Relaxed structures from a DFT study of Bi on Si's site at the Frank partial of interstitial type in Si (Fd-3m)

They can include metastable forms and reference structures, such as a clean host or a free molecule. Learned potentials proposed many of the starting structures, and made any amorphous part.

The defect in the dipole's cell (BiSi623, charge +1), relaxed in r2SCAN:
624
Lattice="20.0514 -20.3168 -0.0005 20.2121 20.3168 -0.0013 0 0 15.3992" pbc="T T T"
Si 25.358 -12.39 0.02
Si 18.645 -9.758 0.018
Si 14.113 -9.165 0.004
Si 20.894 -9.011 0.038
Si 14.129 -6.773 0.042
Si 25.554 6.788 0.04
Si 18.795 9.019 0.037
Si 25.575 9.18 0.002
Si 21.043 9.77 0.016
Si 14.339 12.395 0.019
Si 25.371 -10.046 0.057
Si 27.657 -9.518 0.1
Si 27.651 -7.134 0.116
Si 20.913 -6.661 0.077
Si 29.916 -6.549 0.123
Si 23.191 -5.974 0.097
Si 16.363 -5.9 0.066
Si 23.225 -3.599 0.136
Si 16.374 -3.519 0.116
Si 11.796 -2.812 0.119
Si 18.651 -2.739 0.126
Si 21.024 2.75 0.125
Si 27.871 2.823 0.112
Si 23.301 3.532 0.115
Si 16.445 3.604 0.137
Si 23.32 5.912 0.064
Si 16.49 5.979 0.097
Si 9.775 6.564 0.13
Si 18.768 6.669 0.076
Si 12.039 7.145 0.117
Si 12.036 9.527 0.099
Si 14.321 10.053 0.056
Si 29.932 -4.143 0.17
Si 25.509 -2.891 0.164
Si 18.698 -0.367 0.189
Si 20.971 0.378 0.188
Si 14.16 2.895 0.165
Si 9.757 4.167 0.175
Si 25.454 -0.47 0.282
Si 14.17 0.474 0.277
Si 11.911 -0.295 0.423
Si 27.7 0.301 0.417
Si 8.306 -1.34 1.474
Si 6.019 -1.136 1.599
Si 33.776 1.144 1.628
Si 33.796 -1.118 1.717
Si 5.96 1.125 1.657
Si 31.532 1.488 1.745
Si 3.852 1.957 1.74
Si 37.823 1.982 1.734
Si 22.098 18.349 1.733
Si 19.758 -19.147 1.75
Si 17.566 -15.993 1.839
Si 6.387 -4.769 1.841
Si 8.504 -3.636 1.84
Si 35.898 -1.955 1.766
Si 33.332 4.816 1.849
Si 22.135 16.007 1.835
Si 19.953 19.159 1.752
Si 24.121 -16.06 1.87
Si 19.761 -15.202 1.855
Si 13.089 -13.181 1.873
Si 26.442 -13.25 1.944
Si 19.755 -12.87 1.898
Si 15.273 -12.22 1.89
Si 21.99 -12.142 1.919
Si 15.273 -9.866 1.927
Si 10.806 -9.575 1.892
Si 17.501 -9.015 1.947
Si 10.853 -7.196 1.888
Si 33.344 -4.758 1.914
Si 35.636 -4.252 1.873
Si 31.19 3.759 1.876
Si 6.364 4.741 1.898
Si 28.834 7.21 1.886
Si 22.191 9.031 1.944
Si 28.884 9.59 1.888
Si 24.418 9.888 1.923
Si 17.707 12.153 1.919
Si 24.43 12.245 1.886
Si 19.941 12.882 1.896
Si 26.612 13.222 1.865
Si 19.941 15.213 1.854
Si 28.738 -10.438 2.028
Si 22.008 -9.807 1.96
Si 24.284 -9.18 1.984
Si 30.999 -7.488 2.036
Si 24.303 -6.816 2.018
Si 17.513 -6.655 1.987
Si 26.584 -6.198 2.043
Si 12.973 -6.032 1.971
Si 19.775 -5.882 2.006
Si 12.962 -3.595 2.034
Si 19.802 -3.519 2.047
Si 15.221 -2.737 2.048
Si 24.452 2.749 2.047
Si 19.874 3.53 2.046
Si 26.714 3.609 2.033
Si 19.909 5.893 2.005
Si 26.711 6.048 1.967
Si 13.104 6.21 2.045
Si 22.17 6.669 1.985
Si 15.384 6.826 2.019
Si 8.693 7.499 2.04
Si 15.408 9.189 1.984
Si 17.683 9.818 1.959
Si 10.952 10.447 2.027
Si 13.257 13.239 1.952
Si 26.616 -3.789 2.077
Si 28.897 -3.142 2.133
Si 22.088 -2.788 2.066
Si 22.099 -0.412 2.126
Si 17.561 0.422 2.121
Si 17.587 2.798 2.065
Si 10.79 3.159 2.134
Si 13.067 3.802 2.08
Si 15.296 -0.341 2.175
Si 24.357 0.355 2.186
Si 28.8 -0.701 2.414
Si 10.877 0.721 2.421
Si 8.831 -0.069 3.336
Si 30.844 0.062 3.404
Si 5.043 -1.927 3.545
Si 32.538 -1.593 3.598
Si 2.89 -1.158 3.649
Si 7.16 1.596 3.576
Si 34.709 1.946 3.585
Si 20.768 -18.341 3.681
Si 36.883 -1.144 3.687
Si 2.853 1.155 3.664
Si 36.855 1.168 3.666
Si 18.962 18.349 3.691
Si 20.836 -15.999 3.776
Si 23.052 -15.261 3.797
Si 16.477 -15.223 3.772
Si 16.434 -12.902 3.812
Si 23.079 -12.947 3.841
Si 18.647 -12.096 3.828
Si 11.951 -10.227 3.82
Si 9.704 -6.542 3.803
Si 5.184 -4.217 3.756
Si 9.726 -4.152 3.787
Si 32.249 -3.881 3.821
Si 7.446 3.883 3.819
Si 29.944 4.199 3.818
Si 34.522 4.235 3.764
Si 29.976 6.582 3.815
Si 32.12 7.727 3.801
Si 27.736 10.248 3.815
Si 21.051 12.11 3.825
Si 27.783 12.612 3.794
Si 23.263 12.919 3.807
Si 16.618 12.954 3.842
Si 23.229 15.24 3.766
Si 16.653 15.267 3.801
Si 18.869 16.008 3.777
Si 25.358 -12.39 3.869
Si 25.371 -10.047 3.906
Si 18.648 -9.756 3.868
Si 27.655 -9.517 3.949
Si 14.114 -9.163 3.855
Si 20.896 -9.008 3.888
Si 14.129 -6.771 3.893
Si 20.917 -6.658 3.927
Si 23.196 -5.969 3.947
Si 16.363 -5.899 3.916
Si 23.32 5.913 3.914
Si 16.49 5.98 3.947
Si 18.768 6.669 3.926
Si 25.554 6.788 3.889
Si 18.795 9.02 3.887
Si 25.576 9.18 3.85
Si 12.036 9.528 3.949
Si 21.043 9.77 3.866
Si 14.322 10.049 3.909
Si 14.341 12.39 3.876
Si 27.651 -7.134 3.964
Si 29.915 -6.555 3.976
Si 29.935 -4.157 4.02
Si 23.235 -3.594 3.985
Si 16.374 -3.519 3.966
Si 25.522 -2.883 4.012
Si 11.796 -2.812 3.969
Si 18.651 -2.739 3.976
Si 18.695 -0.367 4.04
Si 20.967 0.378 4.042
Si 21.025 2.75 3.975
Si 27.885 2.835 3.967
Si 14.159 2.895 4.015
Si 23.302 3.534 3.965
Si 16.445 3.604 3.987
Si 9.757 4.167 4.025
Si 9.775 6.564 3.98
Si 12.038 7.145 3.966
Si 25.507 -0.462 4.124
Si 14.168 0.474 4.126
Si 11.91 -0.295 4.272
Si 27.768 0.314 4.269
Si 8.308 -1.339 5.322
Si 6.021 -1.136 5.447
Si 31.397 1.356 5.356
Si 33.748 -1.116 5.52
Si 5.961 1.125 5.505
Si 33.686 1.145 5.459
Si 19.772 -19.148 5.609
Si 35.858 -1.949 5.596
Si 3.853 1.958 5.588
Si 37.843 1.984 5.599
Si 22.107 18.347 5.588
Si 19.964 19.158 5.61
Si 24.122 -16.059 5.719
Si 17.571 -15.992 5.692
Si 19.764 -15.2 5.706
Si 13.081 -13.205 5.72
Si 19.757 -12.869 5.749
Si 15.265 -12.23 5.74
Si 10.805 -9.571 5.744
Si 10.852 -7.194 5.738
Si 6.388 -4.769 5.69
Si 33.335 -4.735 5.75
Si 35.63 -4.249 5.72
Si 8.505 -3.636 5.689
Si 31.189 3.657 5.698
Si 6.365 4.742 5.747
Si 33.31 4.785 5.695
Si 28.827 7.226 5.747
Si 28.88 9.602 5.744
Si 24.43 12.245 5.735
Si 19.942 12.881 5.747
Si 26.612 13.223 5.714
Si 19.943 15.211 5.706
Si 22.137 16.005 5.687
Si 26.442 -13.25 5.793
Si 21.991 -12.142 5.769
Si 15.27 -9.873 5.776
Si 22.009 -9.807 5.81
Si 24.284 -9.18 5.833
Si 17.499 -9.018 5.796
Si 17.513 -6.656 5.837
Si 12.973 -6.031 5.821
Si 26.71 6.052 5.819
Si 22.17 6.67 5.834
Si 22.191 9.031 5.794
Si 15.409 9.187 5.835
Si 17.683 9.817 5.81
Si 24.418 9.889 5.772
Si 17.708 12.152 5.77
Si 13.252 13.256 5.794
Si 28.738 -10.437 5.877
Si 30.999 -7.49 5.886
Si 24.303 -6.817 5.868
Si 26.583 -6.199 5.892
Si 19.775 -5.882 5.855
Si 26.618 -3.791 5.925
Si 12.962 -3.594 5.884
Si 19.804 -3.519 5.896
Si 22.091 -2.787 5.912
Si 15.22 -2.736 5.898
Si 17.586 2.798 5.914
Si 24.457 2.751 5.896
Si 19.873 3.531 5.895
Si 26.716 3.615 5.882
Si 13.067 3.802 5.93
Si 19.908 5.894 5.854
Si 13.104 6.209 5.894
Si 15.384 6.825 5.87
Si 8.693 7.5 5.889
Si 10.953 10.446 5.877
Si 28.897 -3.147 5.977
Si 22.113 -0.411 5.968
Si 15.294 -0.341 6.024
Si 17.557 0.422 5.971
Si 24.378 0.355 6.02
Si 10.79 3.158 5.984
Si 28.81 -0.707 6.267
Si 10.877 0.72 6.272
Si 8.83 -0.069 7.186
Si 30.861 0.071 7.196
Si 5.052 -1.929 7.396
Si 32.54 -1.589 7.434
Si 7.159 1.596 7.426
Si 34.667 1.939 7.403
Si 20.782 -18.34 7.534
Si 2.9 -1.159 7.5
Si 36.855 -1.145 7.518
Si 2.864 1.154 7.516
Si 36.822 1.169 7.501
Si 18.941 18.351 7.532
Si 20.84 -15.998 7.626
Si 23.055 -15.26 7.648
Si 16.471 -15.227 7.62
Si 5.187 -4.218 7.607
Si 9.726 -4.15 7.638
Si 29.96 4.172 7.641
Si 34.515 4.229 7.608
Si 32.12 7.72 7.647
Si 27.78 12.618 7.646
Si 23.232 15.239 7.616
Si 16.649 15.27 7.648
Si 18.866 16.009 7.625
Si 16.431 -12.905 7.66
Si 23.08 -12.947 7.691
Si 25.359 -12.39 7.719
Si 18.644 -12.098 7.677
Si 11.952 -10.232 7.668
Si 18.646 -9.758 7.718
Si 14.113 -9.165 7.704
Si 20.895 -9.009 7.737
Si 14.129 -6.773 7.742
Si 9.704 -6.54 7.653
Si 32.248 -3.875 7.669
Si 7.446 3.882 7.669
Si 29.983 6.563 7.653
Si 25.551 6.792 7.738
Si 18.796 9.019 7.737
Si 25.574 9.184 7.701
Si 21.044 9.769 7.716
Si 27.732 10.256 7.667
Si 21.053 12.109 7.675
Si 14.337 12.398 7.719
Si 23.265 12.918 7.657
Si 16.616 12.956 7.691
Si 25.371 -10.047 7.756
Si 27.655 -9.518 7.799
Si 27.65 -7.136 7.813
Si 20.916 -6.659 7.776
Si 29.914 -6.556 7.825
Si 23.195 -5.971 7.795
Si 16.363 -5.9 7.765
Si 23.234 -3.595 7.833
Si 16.374 -3.52 7.815
Si 11.795 -2.812 7.819
Si 18.651 -2.739 7.824
Si 21.024 2.75 7.823
Si 27.888 2.832 7.813
Si 23.3 3.534 7.811
Si 16.445 3.603 7.837
Si 23.318 5.914 7.763
Si 16.49 5.978 7.797
Si 9.775 6.564 7.829
Si 18.768 6.669 7.776
Si 12.039 7.144 7.816
Si 12.036 9.526 7.798
Si 14.32 10.055 7.756
Si 29.934 -4.158 7.864
Si 25.52 -2.884 7.858
Si 18.696 -0.367 7.886
Si 20.968 0.378 7.882
Si 14.159 2.895 7.865
Si 9.757 4.167 7.875
Si 25.506 -0.463 7.969
Si 14.168 0.474 7.977
Si 11.91 -0.294 8.123
Si 27.766 0.314 8.105
Si 8.309 -1.339 9.175
Si 31.399 1.357 9.158
Si 6.022 -1.136 9.301
Si 33.687 1.146 9.303
Si 19.766 -19.148 9.449
Si 35.855 -1.949 9.442
Si 33.745 -1.115 9.36
Si 5.963 1.125 9.358
Si 3.855 1.957 9.443
Si 37.834 1.983 9.429
Si 22.106 18.347 9.43
Si 19.962 19.158 9.446
Si 17.569 -15.994 9.537
Si 6.388 -4.768 9.543
Si 8.505 -3.635 9.541
Si 31.187 3.653 9.539
Si 33.308 4.782 9.54
Si 22.137 16.006 9.535
Si 24.122 -16.06 9.57
Si 19.762 -15.201 9.555
Si 26.442 -13.25 9.643
Si 13.08 -13.208 9.568
Si 19.756 -12.871 9.597
Si 15.263 -12.231 9.588
Si 21.99 -12.143 9.618
Si 15.27 -9.874 9.625
Si 10.805 -9.573 9.59
Si 17.498 -9.019 9.645
Si 10.852 -7.194 9.587
Si 33.333 -4.736 9.595
Si 35.629 -4.249 9.569
Si 6.365 4.741 9.597
Si 28.829 7.221 9.581
Si 22.191 9.031 9.645
Si 28.881 9.598 9.588
Si 24.418 9.889 9.624
Si 17.708 12.152 9.617
Si 24.43 12.246 9.587
Si 19.942 12.881 9.596
Si 26.612 13.223 9.568
Si 13.251 13.255 9.642
Si 19.943 15.212 9.553
Si 28.738 -10.439 9.727
Si 22.007 -9.808 9.659
Si 24.282 -9.182 9.682
Si 30.999 -7.494 9.732
Si 24.3 -6.819 9.717
Si 17.512 -6.658 9.686
Si 26.58 -6.203 9.74
Si 12.973 -6.031 9.67
Si 19.773 -5.884 9.704
Si 12.962 -3.595 9.733
Si 19.801 -3.52 9.744
Si 15.221 -2.737 9.747
Si 24.452 2.751 9.742
Si 19.873 3.53 9.745
Si 26.711 3.617 9.721
Si 19.909 5.893 9.704
Si 26.708 6.054 9.665
Si 13.104 6.209 9.744
Si 22.17 6.67 9.685
Si 15.385 6.825 9.718
Si 8.693 7.499 9.739
Si 15.409 9.187 9.681
Si 17.683 9.817 9.659
Si 10.953 10.444 9.726
Si 26.611 -3.796 9.772
Si 28.89 -3.153 9.818
Si 22.087 -2.789 9.759
Si 22.1 -0.413 9.812
Si 17.56 0.422 9.819
Si 17.587 2.797 9.764
Si 10.79 3.159 9.834
Si 13.067 3.802 9.78
Si 15.296 -0.341 9.874
Si 24.358 0.355 9.853
Si 28.794 -0.711 10.097
Si 10.878 0.721 10.122
Si 8.832 -0.069 11.038
Si 30.856 0.061 10.99
Si 5.044 -1.927 11.247
Si 34.686 1.939 11.239
Si 32.533 -1.597 11.271
Si 2.89 -1.159 11.349
Si 36.838 1.169 11.342
Si 7.161 1.597 11.278
Si 20.77 -18.342 11.381
Si 36.878 -1.143 11.351
Si 2.855 1.155 11.365
Si 18.957 18.35 11.374
Si 20.836 -16 11.476
Si 23.052 -15.261 11.497
Si 16.473 -15.227 11.467
Si 16.432 -12.906 11.508
Si 23.078 -12.948 11.541
Si 18.644 -12.099 11.526
Si 11.951 -10.23 11.516
Si 9.704 -6.542 11.503
Si 5.184 -4.216 11.457
Si 9.727 -4.152 11.488
Si 32.244 -3.883 11.517
Si 7.447 3.883 11.519
Si 29.95 4.183 11.477
Si 34.518 4.228 11.452
Si 29.977 6.571 11.495
Si 32.119 7.723 11.493
Si 27.736 10.248 11.517
Si 21.051 12.11 11.525
Si 27.783 12.612 11.496
Si 23.263 12.919 11.507
Si 16.618 12.955 11.539
Si 23.23 15.24 11.466
Si 16.652 15.268 11.494
Si 18.868 16.009 11.473
Si 25.357 -12.392 11.568
Si 25.369 -10.049 11.605
Si 18.645 -9.759 11.567
Si 27.653 -9.521 11.648
Si 14.113 -9.165 11.553
Si 20.893 -9.011 11.587
Si 14.129 -6.773 11.591
Si 20.913 -6.661 11.625
Si 23.191 -5.975 11.644
Si 16.363 -5.9 11.615
Si 23.319 5.913 11.613
Si 16.49 5.979 11.647
Si 18.768 6.669 11.626
Si 25.553 6.789 11.588
Si 18.795 9.02 11.587
Si 25.575 9.181 11.551
Si 12.036 9.527 11.649
Si 21.043 9.77 11.566
Si 14.322 10.05 11.603
Si 14.341 12.39 11.562
Si 27.646 -7.14 11.662
Si 29.912 -6.565 11.671
Si 29.929 -4.169 11.7
Si 23.225 -3.599 11.682
Si 16.374 -3.52 11.665
Si 25.51 -2.893 11.703
Si 11.796 -2.812 11.669
Si 18.651 -2.74 11.674
Si 18.697 -0.368 11.737
Si 20.969 0.378 11.733
Si 21.024 2.75 11.673
Si 27.873 2.845 11.658
Si 14.16 2.895 11.714
Si 23.3 3.533 11.661
Si 16.445 3.604 11.686
Si 9.758 4.167 11.725
Si 9.775 6.564 11.679
Si 12.039 7.145 11.666
Si 25.465 -0.471 11.802
Si 14.17 0.474 11.826
Si 27.704 0.325 11.896
Si 11.911 -0.295 11.973
Si 31.447 1.44 12.857
Si 8.307 -1.34 13.024
Si 6.02 -1.136 13.149
Si 33.705 1.143 13.137
Si 33.783 -1.12 13.167
Si 5.961 1.126 13.207
Si 19.761 -19.148 13.302
Si 35.889 -1.952 13.274
Si 3.852 1.957 13.29
Si 37.827 1.981 13.284
Si 22.099 18.348 13.284
Si 19.953 19.158 13.301
Si 24.121 -16.06 13.419
Si 17.566 -15.995 13.387
Si 19.76 -15.203 13.405
Si 13.083 -13.195 13.415
Si 19.754 -12.872 13.447
Si 15.267 -12.226 13.437
Si 10.806 -9.575 13.441
Si 10.853 -7.196 13.437
Si 6.387 -4.769 13.391
Si 33.342 -4.756 13.432
Si 35.634 -4.25 13.415
Si 8.504 -3.636 13.39
Si 31.191 3.693 13.375
Si 6.364 4.741 13.447
Si 33.318 4.799 13.383
Si 28.835 7.21 13.438
Si 28.884 9.59 13.442
Si 24.43 12.245 13.436
Si 19.941 12.882 13.446
Si 26.612 13.222 13.416
Si 19.941 15.213 13.404
Si 22.135 16.007 13.385
Si 26.442 -13.25 13.493
Si 21.988 -12.146 13.468
Si 15.271 -9.871 13.475
Si 22.004 -9.811 13.509
Si 24.279 -9.188 13.532
Si 17.499 -9.017 13.495
Si 17.512 -6.656 13.536
Si 12.973 -6.032 13.52
Si 26.71 6.051 13.517
Si 22.17 6.669 13.535
Si 22.191 9.031 13.494
Si 15.408 9.188 13.532
Si 17.683 9.817 13.509
Si 24.418 9.888 13.473
Si 17.707 12.152 13.467
Si 13.256 13.24 13.485
Si 28.738 -10.438 13.577
Si 31 -7.49 13.584
Si 24.292 -6.826 13.567
Si 26.571 -6.218 13.591
Si 19.774 -5.883 13.554
Si 26.586 -3.813 13.623
Si 12.962 -3.595 13.583
Si 19.802 -3.52 13.595
Si 22.088 -2.789 13.612
Si 15.222 -2.737 13.597
Si 17.587 2.798 13.614
Si 24.451 2.75 13.594
Si 19.874 3.53 13.595
Si 26.709 3.614 13.578
Si 13.067 3.802 13.63
Si 19.909 5.893 13.554
Si 13.105 6.209 13.594
Si 15.385 6.826 13.568
Si 8.693 7.499 13.589
Si 10.952 10.446 13.577
Si 28.869 -3.194 13.656
Si 22.102 -0.412 13.666
Si 15.297 -0.341 13.724
Si 17.561 0.422 13.67
Si 24.363 0.355 13.714
Si 10.79 3.159 13.684
Si 28.544 -0.783 13.885
Si 10.877 0.72 13.972
Si 8.831 -0.069 14.886
Bi 30.83 0.06 14.967
Si 5.044 -1.927 15.095
Si 32.772 -1.727 15.146
Si 7.159 1.597 15.126
Si 34.662 1.955 15.089
Si 20.771 -18.342 15.231
Si 2.89 -1.158 15.198
Si 36.852 -1.143 15.217
Si 2.855 1.155 15.214
Si 36.816 1.171 15.195
Si 18.94 18.355 15.231
Si 20.836 -15.999 15.325
Si 23.052 -15.261 15.347
Si 16.471 -15.225 15.318
Si 5.184 -4.217 15.306
Si 9.726 -4.152 15.337
Si 29.96 4.147 15.339
Si 34.51 4.242 15.304
Si 32.121 7.719 15.346
Si 27.782 12.613 15.345
Si 23.229 15.24 15.316
Si 16.651 15.27 15.346
Si 18.866 16.012 15.324
Si 16.431 -12.903 15.359
Si 23.079 -12.947 15.391
Si 18.645 -12.098 15.376
Si 11.951 -10.233 15.367
Si 9.704 -6.542 15.352
Si 32.261 -3.952 15.374
Si 7.446 3.883 15.369
Si 29.986 6.549 15.352
Si 27.736 10.249 15.366
Si 21.051 12.11 15.374
Si 23.263 12.919 15.357
Si 16.617 12.956 15.39
